Relaxed structures from a DFT study of interstitial H in amorphous In-Ga-Zn oxide (In:Ga:Zn = 3:1:2)

They can include metastable forms and reference structures, such as a clean host or a free molecule. Learned potentials proposed many of the starting structures, and made any amorphous part.

A periodic cell (Ga12HIn36O96Zn24, charge +1), relaxed in HSE06:
169
Lattice="12.9662 0 0 0 12.9662 0 0 0 12.9662" pbc="T T T"
Zn 4.489 7.021 0.049
Ga 0.68 0.534 0.114
O 6.81 8.638 0.15
Ga 8.903 11.604 0.223
In 10.61 1.39 0.626
O 9.143 2.883 0.587
Zn 7.476 1.829 0.735
In 12.203 5.537 0.716
Zn 3.954 0.056 0.907
O 1 4.489 0.855
O 5.893 5.853 0.904
Zn 8.806 4.757 1.082
O 4.922 11.18 1.065
O 2.121 0.513 1.23
O 12.568 12.39 1.176
In 10.903 9.339 1.286
O 7.695 12.867 1.378
Zn 4.889 4.308 1.516
In 0.734 10.629 1.483
In 3.495 9.702 1.689
O 6.219 2.866 1.777
O 11.772 7.371 1.806
O 4.503 7.967 1.837
O 1.542 8.547 1.778
O 10.645 4.82 1.91
In 6.847 7.593 1.908
O 9.76 11.184 1.851
O 9.097 8.407 1.977
O 8.155 5.874 2.53
Ga 1.698 4.234 2.572
O 3.393 4.993 2.639
O 10.401 1.199 2.653
In 6.011 11.882 2.7
O 4.43 0.53 2.794
In 10.046 6.785 2.928
Zn 0.482 7.405 2.916
O 12.097 10.21 2.917
O 2.299 10.974 2.896
Zn 10.197 3.238 3.032
O 6.896 9.883 2.952
Zn 8.709 0.296 3.145
In 11.469 12.257 3.069
In 2.126 0.574 3.295
O 0.493 5.469 3.313
O 1.444 2.626 3.434
In 5.665 2.032 3.569
In 4.02 6.724 3.617
In 8.902 10.012 3.593
O 6.126 7.043 3.837
O 6.957 0.399 4.042
O 8.569 3.362 4.148
In 7.143 5.041 4.141
O 0.05 0.13 4.255
O 9.71 11.932 4.321
Zn 2.017 9.601 4.362
O 10.061 8.503 4.528
O 11.44 3.364 4.593
O 5.504 3.812 4.556
O 10.753 5.892 4.627
O 3.786 8.654 4.627
O 5.189 11.194 4.632
Zn 12.889 2.073 4.67
Ga 12.358 4.983 4.7
O 0.586 8.247 4.709
In 5.939 9.126 4.696
Zn 11.857 9.334 4.737
O 2.669 0.522 5.271
O 7.704 10.342 5.543
O 3.662 6.106 5.598
O 1.736 10.822 5.841
In 6.741 12.2 5.807
In 9.577 3.854 5.853
O 8.054 5.581 5.913
In 3.607 11.74 5.88
O 11.678 10.659 6.109
O 0.288 5.582 6.169
In 10.177 7.042 6.232
In 4.294 4.297 6.333
In 0.236 12.209 6.337
Ga 0.531 7.368 6.403
In 9.982 11.876 6.429
O 0.274 2.532 6.528
O 6.144 8.04 6.522
O 8.303 0.131 6.79
In 2.224 1.886 6.848
O 4.341 2.269 6.802
In 4.022 7.866 6.765
O 11.871 8.013 6.999
O 11.476 0.162 7.095
O 5.147 12.547 7.106
O 10.412 5.141 7.196
Ga 7.065 6.49 7.21
Zn 7.853 9.407 7.219
O 1.951 7.952 7.416
O 3.859 10.087 7.367
O 8.745 7.737 7.464
O 9.828 2.585 7.627
O 2.398 3.901 7.631
O 5.689 5.157 7.563
Zn 1.939 9.928 7.692
Zn 11.862 1.896 7.804
Zn 0.499 4.547 7.802
O 1.429 0.265 7.902
O 9.539 10.505 8.073
Ga 8.677 1.235 8.184
In 11.548 9.747 8.18
In 5.318 1.336 8.354
O 0.389 10.742 8.354
O 7.193 2.213 8.725
O 6.692 10.078 8.696
Ga 10.361 4.262 8.773
O 4.351 7.539 8.842
In 4.862 11.128 8.879
O 12.094 3.633 8.989
O 7.154 6.644 9.112
O 0.537 6.191 9.157
Zn 9.073 7.41 9.364
Zn 2.706 3.494 9.469
In 5.265 5.613 9.549
In 2.388 7.066 9.498
O 9.03 0.02 9.583
In 0.498 12.401 9.614
O 5.894 12.736 9.631
O 10.471 6.041 9.779
In 8.296 10.907 9.8
O 11.895 1.111 9.91
O 3.979 2.013 9.895
O 11.457 8.57 9.927
O 2.984 11.544 9.92
In 6.139 8.393 9.985
O 9.24 3.684 10.189
O 3.301 5.232 10.164
Ga 12.138 6.87 10.153
O 11.584 11.441 10.256
Ga 7.583 2.989 10.354
O 8.261 8.824 10.448
Ga 10.598 12.942 10.545
O 1.908 8.754 10.614
Zn 3.19 0.332 10.824
In 12.528 2.839 10.915
O 6.259 4.194 10.855
O 4.904 9.918 10.946
O 1.494 3.329 10.957
Ga 3.035 10.127 11.117
Zn 9.692 5.215 11.335
O 5.492 6.907 11.291
O 1.322 0.143 11.4
Zn 11.452 9.884 11.359
Zn 6.415 12.952 11.44
O 7.018 1.845 11.731
In 4.971 2.599 11.708
O 7.527 11.401 11.846
O 12.677 6.716 11.956
O 11.27 4.245 12.111
Zn 6.773 5.741 12.143
O 4.616 0.549 12.179
In 2.304 4.774 12.185
O 9.941 12.932 12.3
Zn 8.539 8.412 12.358
O 8.632 6.156 12.55
O 2.665 6.753 12.53
O 9.806 9.922 12.5
In 1.173 8.176 12.593
Zn 5.981 10.27 12.614
H 10.705 3.675 12.66
O 12.41 1.879 12.807
O 12.579 9.603 12.934
O 2.446 10.203 12.87
O 3.873 3.683 12.951

A periodic cell (Ga12HIn36O96Zn24, charge +1), relaxed in r2SCAN:
169
Lattice="12.9662 0 0 0 12.9662 0 0 0 12.9662" pbc="T T T"
Zn 4.581 7.039 0.039
Ga 0.717 0.425 0.102
O 6.863 8.651 0.136
Ga 9.008 11.742 0.229
O 8.702 3.035 0.419
In 10.673 2.108 0.514
Zn 7.225 1.609 0.708
In 12.158 5.332 0.657
O 6.085 5.701 0.844
Zn 3.983 0.027 0.885
O 1.025 4.405 0.872
O 4.957 11.179 1.078
O 12.646 12.255 1.141
O 2.171 0.477 1.216
Zn 7.665 4.493 1.323
In 10.912 9.28 1.291
O 7.65 12.846 1.417
Zn 4.79 4.343 1.494
In 0.775 10.53 1.518
O 11.791 7.242 1.728
In 3.564 9.669 1.73
O 6.319 2.976 1.81
O 4.608 7.913 1.809
O 10.661 4.578 1.923
In 6.941 7.675 1.944
O 1.597 8.488 1.856
O 9.773 11.204 1.861
O 9.139 8.332 2.031
O 10.323 1.352 2.46
Ga 1.689 4.201 2.593
O 8.116 5.818 2.601
O 3.386 4.997 2.655
In 6.042 11.9 2.719
O 4.495 0.593 2.765
In 10.069 6.551 2.764
Zn 0.458 7.328 2.909
O 12.078 10.175 2.913
O 2.35 10.959 2.933
In 11.443 12.311 2.91
O 6.944 9.866 2.951
Zn 8.734 0.397 3.137
Zn 10.15 3.241 3.198
In 2.109 0.546 3.272
O 0.482 5.415 3.341
O 1.461 2.608 3.487
In 5.686 2.087 3.638
In 4.02 6.749 3.618
In 8.961 10.039 3.625
O 6.144 7.075 3.869
O 6.995 0.457 4.066
O 0.008 0.151 4.186
O 8.503 3.373 4.279
In 7.124 5.135 4.311
O 9.742 12.043 4.294
Zn 1.996 9.561 4.358
O 5.464 3.897 4.556
O 10.74 5.893 4.602
O 10.057 8.564 4.62
O 3.818 8.697 4.584
O 5.232 11.212 4.626
Zn 12.89 2.069 4.709
O 11.413 3.337 4.723
Ga 12.337 4.967 4.733
O 0.581 8.21 4.697
In 5.995 9.147 4.729
Zn 11.867 9.332 4.739
O 2.596 0.463 5.272
O 3.639 6.155 5.601
O 7.752 10.379 5.56
In 3.599 11.698 5.846
In 6.772 12.233 5.828
O 1.716 10.774 5.852
In 9.576 3.847 5.976
O 8.119 5.661 6.016
O 11.72 10.67 6.114
O 0.305 5.567 6.174
In 10.132 7.055 6.215
In 4.256 4.337 6.349
In 0.263 12.239 6.276
Ga 0.528 7.359 6.411
In 10.033 11.914 6.406
O 0.29 2.538 6.57
O 6.177 8.074 6.564
O 4.354 2.269 6.704
O 8.339 0.148 6.827
In 4.037 7.909 6.763
In 2.239 1.87 6.855
O 11.865 7.988 7.001
O 11.528 0.199 7.1
O 5.127 12.546 7.08
Zn 7.942 9.453 7.246
O 10.437 5.172 7.277
Ga 7.102 6.557 7.304
O 3.866 10.08 7.346
O 1.953 7.978 7.408
O 2.422 3.929 7.611
O 5.702 5.202 7.552
O 8.781 7.769 7.572
O 9.849 2.595 7.729
Zn 1.941 9.965 7.73
Zn 0.48 4.532 7.797
O 1.464 0.219 7.904
Zn 11.868 1.917 7.867
O 9.579 10.55 8.065
Ga 8.697 1.232 8.241
In 11.547 9.708 8.173
In 5.307 1.343 8.296
O 0.382 10.687 8.458
O 7.178 2.254 8.635
O 6.738 10.122 8.691
Ga 10.371 4.305 8.884
O 4.362 7.584 8.851
In 4.892 11.131 8.864
O 12.114 3.648 9.018
O 0.52 6.196 9.095
O 7.168 6.647 9.199
Zn 2.682 3.511 9.442
In 2.362 7.088 9.444
In 5.22 5.659 9.539
Zn 9.14 7.39 9.477
In 0.424 12.416 9.61
O 5.936 12.767 9.582
O 9.042 0.077 9.669
O 3.947 1.991 9.831
In 8.374 10.949 9.818
O 11.906 1.133 9.931
O 10.485 5.988 9.919
O 3.035 11.486 9.903
In 6.184 8.446 10.006
O 11.452 8.537 9.963
Ga 7.504 3.057 10.245
O 3.261 5.257 10.165
Ga 12.157 6.828 10.177
O 9.189 3.693 10.28
O 8.3 8.883 10.443
O 11.514 11.497 10.365
Ga 10.594 0.079 10.703
O 1.95 8.71 10.671
Zn 3.194 0.288 10.783
O 6.204 4.234 10.825
In 12.563 2.863 10.962
O 1.564 3.268 10.96
O 4.965 9.948 10.991
Ga 3.077 10.103 11.15
O 5.479 6.942 11.303
O 1.363 0.035 11.389
Zn 11.501 9.882 11.376
Zn 6.432 12.953 11.385
In 4.917 2.608 11.635
Zn 9.818 5.119 11.597
O 6.984 1.877 11.674
O 12.804 6.54 11.93
O 7.6 11.48 11.871
Zn 6.922 5.888 11.978
O 4.637 0.536 12.148
O 11.211 3.946 12.223
In 2.284 4.773 12.185
Zn 8.624 8.425 12.337
O 9.948 0.286 12.446
H 8.583 3.053 12.424
O 8.702 6.387 12.406
O 9.847 9.996 12.516
In 1.217 8.082 12.636
Zn 6.07 10.312 12.637
O 2.74 6.698 12.683
O 12.572 1.828 12.834
O 12.609 9.485 12.941
O 2.492 10.146 12.912
O 3.852 3.635 12.965

A periodic cell (Ga12HIn36O96Zn24, charge +1), relaxed in HSE06:
169
Lattice="12.9662 0 0 0 12.9662 0 0 0 12.9662" pbc="T T T"
Zn 4.575 7.027 0.044
Ga 0.725 0.422 0.104
O 6.887 8.65 0.17
Ga 9.015 11.729 0.224
O 8.696 3.016 0.42
In 10.665 2.097 0.5
In 12.162 5.316 0.635
Zn 7.203 1.592 0.728
O 6.074 5.69 0.836
Zn 3.985 0.025 0.9
O 1.028 4.421 0.881
O 4.957 11.167 1.092
O 2.171 0.493 1.232
O 12.677 12.244 1.154
Zn 7.636 4.471 1.32
In 10.905 9.262 1.306
O 7.633 12.827 1.417
Zn 4.77 4.335 1.485
In 0.769 10.503 1.52
O 11.772 7.215 1.707
In 3.555 9.655 1.709
O 6.3 2.963 1.814
O 4.603 7.915 1.818
O 1.581 8.468 1.828
O 10.675 4.545 1.904
O 9.764 11.213 1.867
In 6.946 7.678 1.962
O 9.159 8.317 2.101
O 10.328 1.34 2.443
Ga 1.687 4.23 2.604
O 8.102 5.798 2.591
O 3.391 5.006 2.67
In 10.061 6.487 2.71
In 6.029 11.89 2.729
O 4.512 0.599 2.775
Zn 0.434 7.341 2.906
O 12.066 10.168 2.906
O 2.348 10.909 2.914
In 11.457 12.3 2.901
O 6.949 9.867 2.978
Zn 8.748 0.339 3.114
Zn 10.157 3.216 3.202
In 2.095 0.596 3.275
O 0.483 5.432 3.356
O 1.452 2.632 3.482
In 5.706 2.075 3.64
In 4.039 6.747 3.631
In 8.957 10.036 3.643
O 6.152 7.071 3.863
O 7.003 0.446 4.064
O 0.007 0.167 4.174
O 8.512 3.388 4.278
In 7.122 5.128 4.309
O 9.766 12.02 4.299
Zn 2.011 9.566 4.375
O 5.489 3.866 4.576
O 10.75 5.967 4.574
O 3.827 8.678 4.605
O 5.226 11.216 4.627
Zn 12.878 2.094 4.701
O 11.404 3.376 4.729
Ga 12.319 5.003 4.734
O 0.577 8.228 4.7
O 10.043 8.659 4.725
In 5.987 9.155 4.738
Zn 11.866 9.357 4.758
O 2.604 0.482 5.261
O 3.671 6.144 5.606
O 7.718 10.383 5.569
In 3.612 11.726 5.845
In 6.778 12.237 5.824
O 1.734 10.813 5.851
In 9.556 3.847 5.978
O 8.093 5.644 6.016
O 11.762 10.694 6.144
O 0.288 5.588 6.177
In 10.134 7.079 6.21
In 0.271 12.269 6.265
In 4.266 4.332 6.363
Ga 0.523 7.375 6.41
In 10.056 11.907 6.407
O 0.297 2.533 6.556
O 6.16 8.067 6.553
O 4.334 2.275 6.733
O 8.354 0.12 6.826
In 4.032 7.909 6.763
In 2.231 1.874 6.856
O 11.864 8 7.008
O 11.527 0.216 7.064
O 5.144 12.561 7.071
Zn 7.957 9.457 7.244
O 10.418 5.179 7.251
Ga 7.084 6.556 7.293
O 3.874 10.101 7.34
O 1.955 7.99 7.399
O 2.416 3.916 7.617
O 5.692 5.196 7.573
O 8.764 7.755 7.556
O 9.832 2.595 7.706
Zn 1.944 9.985 7.717
Zn 11.864 1.925 7.849
Zn 0.488 4.547 7.795
O 1.449 0.227 7.901
O 9.604 10.543 8.068
Ga 8.7 1.221 8.226
In 11.574 9.712 8.183
In 5.295 1.347 8.301
O 0.397 10.682 8.503
O 7.174 2.222 8.638
O 6.746 10.135 8.699
O 4.353 7.589 8.844
Ga 10.377 4.322 8.862
In 4.897 11.131 8.854
O 12.104 3.648 9.007
O 0.524 6.215 9.096
O 7.147 6.665 9.187
In 2.362 7.092 9.437
Zn 2.695 3.523 9.455
In 5.215 5.676 9.546
Zn 9.122 7.38 9.459
In 0.43 12.422 9.621
O 5.873 12.779 9.595
O 9.049 0.06 9.655
O 3.954 2.003 9.845
In 8.391 10.932 9.811
O 11.905 1.131 9.926
O 10.489 5.997 9.905
O 3.064 11.473 9.92
In 6.181 8.453 9.994
O 11.471 8.548 9.965
Ga 7.502 3.071 10.221
O 9.179 3.713 10.232
O 3.265 5.275 10.159
Ga 12.157 6.837 10.175
O 8.297 8.882 10.435
O 11.53 11.508 10.393
Ga 10.595 0.077 10.698
O 1.972 8.687 10.685
Zn 3.228 0.272 10.8
O 6.199 4.233 10.804
O 1.528 3.321 10.948
In 12.553 2.856 10.951
O 4.979 9.931 10.999
Ga 3.093 10.083 11.151
O 5.484 6.961 11.3
O 1.378 0.046 11.387
Zn 6.456 -0.001 11.369
Zn 11.506 9.883 11.389
In 4.931 2.611 11.629
Zn 9.812 5.097 11.57
O 7.001 1.899 11.672
O 12.794 6.541 11.928
O 7.613 11.477 11.86
Zn 6.915 5.902 11.981
O 4.663 0.556 12.172
O 11.212 3.932 12.212
In 2.283 4.772 12.189
Zn 8.621 8.412 12.322
O 9.942 0.279 12.437
H 8.488 2.954 12.445
O 8.707 6.374 12.39
O 9.85 9.972 12.541
In 1.213 8.069 12.633
Zn 6.082 10.302 12.645
O 2.734 6.685 12.686
O 12.553 1.802 12.814
O 3.857 3.639 12.937
O 2.497 10.137 12.905
O 12.603 9.467 12.957

A periodic cell (Ga12HIn36O96Zn24, charge -1), relaxed in r2SCAN:
169
Lattice="12.9662 0 0 0 12.9662 0 0 0 12.9662" pbc="T T T"
Ga 0.563 0.723 0.092
O 6.868 8.603 0.126
Ga 8.893 11.668 0.226
In 10.392 1.948 0.324
O 8.7 3.081 0.461
H 0.699 2.177 0.636
In 12.126 5.449 0.649
Zn 7.298 1.779 0.788
O 1.061 4.659 0.874
O 5.963 5.806 0.87
Zn 3.877 12.813 0.857
O 12.427 12.457 1.035
Zn 8.712 4.854 1.11
O 4.918 11.073 1.092
O 2.008 12.869 1.212
In 10.978 9.372 1.275
In 0.832 10.888 1.371
O 7.551 12.855 1.445
Zn 4.888 4.326 1.514
In 3.478 9.585 1.741
O 6.074 2.823 1.844
O 11.806 7.339 1.788
O 4.543 7.865 1.788
O 1.63 8.371 1.769
O 9.72 11.197 1.839
O 10.58 4.806 1.935
In 6.841 7.616 1.925
O 9.153 8.435 1.947
O 10.285 1.364 2.4
Ga 1.711 4.217 2.566
O 3.408 4.981 2.649
O 8.152 5.952 2.582
O 4.35 0.476 2.743
In 5.986 11.875 2.714
In 10.085 6.808 2.935
Zn 0.509 7.316 2.893
O 12.142 10.306 2.858
In 11.388 12.392 2.867
O 6.886 9.825 2.963
O 2.308 10.839 2.956
Zn 8.645 0.444 3.104
Zn 10.192 3.257 3.072
In 2.11 0.494 3.229
O 1.488 2.576 3.371
O 0.524 5.407 3.39
In 5.491 2.008 3.635
In 3.991 6.713 3.644
In 8.916 10.058 3.555
O 6.096 7.029 3.874
O 0.06 0.124 4.112
O 6.9 0.453 4.08
O 8.55 3.382 4.174
In 7.112 5.046 4.154
O 9.674 12.066 4.239
Zn 1.979 9.54 4.378
O 10.089 8.535 4.509
Zn 12.892 2.027 4.628
O 11.437 3.338 4.627
O 5.459 3.828 4.591
O 10.784 5.886 4.65
O 3.788 8.65 4.626
Zn 11.891 9.409 4.623
O 0.545 8.212 4.697
In 5.957 9.116 4.738
O 5.207 11.183 4.669
Ga 12.38 4.946 4.771
O 2.727 0.515 5.206
O 3.621 6.119 5.639
O 7.774 10.385 5.553
In 6.746 12.23 5.833
In 9.569 3.888 5.881
O 8.074 5.668 5.887
O 1.713 10.776 5.852
In 3.581 11.717 5.908
O 11.645 10.632 6.083
O 0.295 5.591 6.23
In 10.172 7.087 6.221
In 9.971 11.917 6.347
In 0.223 12.196 6.255
O 0.337 2.541 6.448
In 4.287 4.311 6.374
Ga 0.53 7.39 6.423
O 6.146 8.075 6.575
O 11.47 0.313 6.69
In 2.264 1.861 6.806
O 4.393 2.258 6.809
In 4.004 7.875 6.816
O 8.296 0.151 6.86
O 11.875 7.979 7.072
O 5.133 12.535 7.138
O 10.339 5.207 7.245
Ga 7.107 6.537 7.226
Zn 7.927 9.481 7.262
O 1.941 7.973 7.447
O 3.838 10.078 7.405
O 5.739 5.179 7.548
O 8.781 7.795 7.515
O 9.85 2.62 7.632
O 2.423 3.897 7.623
Zn 11.887 1.917 7.689
O 1.524 0.182 7.802
Zn 1.906 9.935 7.76
Zn 0.57 4.628 7.88
O 9.562 10.585 8.075
In 11.522 9.741 8.171
Ga 8.749 1.248 8.255
O 0.335 10.786 8.338
In 5.38 1.324 8.382
O 6.746 10.109 8.72
O 7.24 2.233 8.768
Ga 10.35 4.295 8.807
O 12.111 3.733 8.917
O 4.381 7.534 8.894
In 4.891 11.124 8.905
O 7.213 6.637 9.127
O 0.605 6.202 9.246
Zn 2.728 3.434 9.446
Zn 9.131 7.387 9.436
O 11.995 1.106 9.51
In 5.335 5.588 9.557
In 0.506 12.464 9.587
O 6 12.71 9.643
O 9.189 0.098 9.651
In 2.461 7.066 9.68
In 8.368 11.011 9.848
O 4 1.978 9.902
O 10.482 5.998 9.898
O 3.008 11.567 9.927
In 6.215 8.411 10.009
O 11.45 8.587 9.954
O 3.376 5.14 10.142
O 9.315 3.589 10.247
Ga 12.145 6.878 10.178
Ga 7.631 2.941 10.443
O 11.627 11.564 10.402
O 8.32 8.856 10.456
O 1.839 8.847 10.574
Ga 10.759 0.175 10.767
In 12.497 2.836 10.777
Zn 3.149 0.353 10.856
O 1.489 3.299 10.913
O 6.315 4.184 10.893
O 4.904 9.901 10.955
Ga 3.029 10.143 11.121
O 5.568 6.887 11.292
O 1.321 0.182 11.408
Zn 11.511 9.944 11.367
Zn 9.889 4.994 11.536
Zn 6.371 12.895 11.498
O 6.943 1.782 11.744
In 4.957 2.601 11.731
O 7.488 11.358 11.885
O 11.844 1.285 12.02
O 12.678 6.723 11.973
In 2.276 4.768 12.137
Zn 6.9 5.747 12.12
O 4.58 0.519 12.211
O 2.731 6.8 12.226
O 11.366 3.962 12.26
O 9.623 0.162 12.356
Zn 8.635 8.41 12.371
O 8.751 6.205 12.498
O 9.855 9.97 12.489
In 1.182 8.173 12.629
Zn 5.986 10.213 12.634
O 12.657 9.657 12.947
O 2.485 10.144 12.889
O 3.837 3.696 12.963
Zn 4.523 6.962 12.964

A periodic cell (Ga12HIn36O96Zn24, charge -1), relaxed in HSE06:
169
Lattice="12.9662 0 0 0 12.9662 0 0 0 12.9662" pbc="T T T"
Zn 4.515 6.954 0.01
Ga 0.58 0.703 0.084
O 6.878 8.605 0.158
Ga 8.902 11.659 0.217
In 10.395 1.912 0.343
O 8.733 3.052 0.542
H 0.718 2.165 0.62
In 12.124 5.443 0.642
Zn 7.293 1.781 0.781
O 1.042 4.64 0.884
O 5.955 5.804 0.872
Zn 3.892 12.822 0.878
O 12.454 12.44 1.039
Zn 8.732 4.861 1.109
O 4.925 11.069 1.108
O 2.021 12.875 1.237
In 10.991 9.376 1.276
In 0.845 10.873 1.378
O 7.54 12.848 1.444
Zn 4.869 4.319 1.503
In 3.476 9.578 1.723
O 6.052 2.813 1.83
O 11.802 7.334 1.779
O 4.541 7.872 1.811
O 1.623 8.38 1.758
O 9.715 11.211 1.839
O 10.59 4.816 1.939
In 6.822 7.596 1.929
O 9.183 8.444 1.949
O 10.309 1.342 2.411
Ga 1.705 4.235 2.576
O 8.153 5.962 2.588
O 3.405 4.989 2.661
In 5.986 11.869 2.721
O 4.361 0.486 2.773
In 10.088 6.814 2.926
Zn 0.5 7.333 2.888
O 12.137 10.305 2.853
O 2.314 10.809 2.943
In 11.41 12.381 2.864
O 6.899 9.826 2.982
Zn 8.669 0.378 3.08
Zn 10.185 3.251 3.07
In 2.111 0.535 3.231
O 1.484 2.591 3.374
O 0.527 5.422 3.401
In 8.923 10.046 3.548
In 5.538 2.005 3.626
In 4.007 6.707 3.657
O 6.099 7.024 3.874
O 0.059 0.135 4.107
O 6.916 0.438 4.08
O 8.554 3.399 4.183
In 7.123 5.05 4.162
O 9.698 12.026 4.244
Zn 1.996 9.54 4.389
O 10.083 8.544 4.516
Zn 12.884 2.042 4.629
O 11.43 3.359 4.628
O 5.487 3.81 4.598
O 10.777 5.915 4.644
O 3.801 8.634 4.646
Zn 11.884 9.413 4.631
O 0.547 8.224 4.699
In 5.96 9.119 4.739
O 5.212 11.182 4.662
Ga 12.364 4.968 4.763
O 2.692 0.508 5.217
O 3.645 6.107 5.644
O 7.756 10.375 5.558
In 6.764 12.222 5.825
In 9.559 3.876 5.887
O 8.05 5.646 5.905
O 1.736 10.802 5.851
In 3.603 11.734 5.892
O 11.679 10.644 6.094
O 0.277 5.603 6.224
In 10.169 7.085 6.222
In 0.242 12.214 6.242
In 10 11.909 6.347
In 4.298 4.303 6.377
Ga 0.523 7.396 6.418
O 0.33 2.541 6.453
O 6.136 8.07 6.563
O 11.485 0.301 6.694
In 2.246 1.865 6.812
O 4.366 2.26 6.812
In 4.005 7.877 6.804
O 8.321 0.12 6.853
O 11.865 7.991 7.052
O 5.156 12.545 7.115
O 10.327 5.198 7.233
Ga 7.083 6.534 7.223
Zn 7.934 9.481 7.265
O 1.941 7.987 7.428
O 3.856 10.096 7.391
O 8.771 7.782 7.501
O 9.831 2.609 7.625
O 2.414 3.885 7.627
O 5.719 5.175 7.569
Zn 11.878 1.911 7.695
Zn 1.922 9.962 7.743
O 1.495 0.2 7.813
Zn 0.554 4.617 7.863
O 9.59 10.569 8.075
Ga 8.742 1.226 8.248
In 11.549 9.739 8.167
In 5.35 1.329 8.372
O 0.348 10.78 8.369
O 6.763 10.124 8.739
O 7.224 2.199 8.752
Ga 10.345 4.298 8.799
O 12.095 3.728 8.926
O 4.365 7.548 8.877
In 4.899 11.121 8.893
O 7.184 6.66 9.117
O 0.582 6.223 9.216
Zn 9.107 7.377 9.421
O 11.978 1.114 9.527
Zn 2.724 3.46 9.461
O 9.179 0.074 9.649
In 5.305 5.616 9.562
In 2.434 7.072 9.616
In 0.483 12.476 9.587
O 5.911 12.737 9.649
O 3.988 1.993 9.901
O 10.477 6.01 9.886
O 11.478 8.6 9.949
In 8.409 10.973 9.854
O 3.03 11.535 9.928
In 6.212 8.419 10.008
O 3.348 5.186 10.133
O 9.274 3.616 10.215
Ga 12.14 6.884 10.179
Ga 7.597 2.959 10.401
O 11.627 11.576 10.417
O 8.321 8.846 10.464
O 1.873 8.804 10.602
Ga 10.752 0.179 10.77
Zn 3.172 0.322 10.849
In 12.485 2.843 10.79
O 1.457 3.346 10.909
O 6.284 4.19 10.864
O 4.922 9.89 10.961
Ga 3.05 10.119 11.122
O 5.561 6.905 11.289
O 1.328 0.183 11.389
Zn 11.532 9.948 11.372
Zn 9.884 4.994 11.512
Zn 6.391 12.912 11.475
O 6.941 1.811 11.731
In 4.946 2.592 11.719
O 7.5 11.362 11.871
O 11.838 1.293 12.03
O 12.677 6.721 11.971
Zn 6.877 5.748 12.114
O 4.585 0.527 12.22
O 11.358 3.977 12.248
In 2.261 4.77 12.152
O 2.717 6.772 12.31
O 9.626 0.157 12.355
Zn 8.633 8.416 12.387
O 8.733 6.175 12.494
O 9.866 9.969 12.496
In 1.185 8.159 12.633
Zn 6 10.216 12.642
O 3.84 3.707 12.93
O 2.496 10.145 12.884
O 12.668 9.649 12.956
